Relaxed crystal structures

BaSr2Tc2O7 (I4/mmm), relaxed in HSE06:
{"group": "I4/mmm", "cell": {"a": 3.971, "c": 20.635}, "sites": [["Ba", "2a", 0, 0, 0], ["Sr", "4e", 0, 0, 0.1858], ["Tc", "4e", 0, 0, 0.4001], ["O", "2b", 0, 0, 0.5], ["O", "4e", 0, 0, 0.3038], ["O", "8g", 0, 0.5, 0.1005]]}

KSr2RuTc2O9 (I4/mmm), relaxed in HSE06:
{"group": "I4/mmm", "cell": {"a": 5.555, "c": 23.44}, "sites": [["Sr", "8g", 0, 0.5, 0.0849], ["K", "4d", 0, 0.5, 0.25], ["Tc", "2a", 0, 0, 0], ["Tc", "2b", 0, 0, 0.5], ["Ru", "4e", 0, 0, 0.1682], ["Tc", "4e", 0, 0, 0.3317], ["O", "8h", 0.2498, 0.2498, 0], ["O", "16m", 0.2474, 0.2474, 0.1633], ["O", "4e", 0, 0, 0.0845], ["O", "4e", 0, 0, 0.2482], ["O", "4e", 0, 0, 0.4155]]}

BaSr2Tc3O9 (I4/mmm), relaxed in HSEsol:
{"group": "I4/mmm", "cell": {"a": 5.573, "c": 23.633}, "sites": [["Sr", "2a", 0, 0, 0], ["Ba", "4e", 0, 0, 0.1663], ["Sr", "4e", 0, 0, 0.3342], ["Sr", "2b", 0, 0, 0.5], ["Tc", "8g", 0, 0.5, 0.0826], ["Tc", "4d", 0, 0.5, 0.25], ["O", "4c", 0, 0.5, 0], ["O", "8g", 0, 0.5, 0.1664], ["O", "16m", 0.2525, 0.2525, 0.0818], ["O", "8f", 0.25, 0.25, 0.25]]}
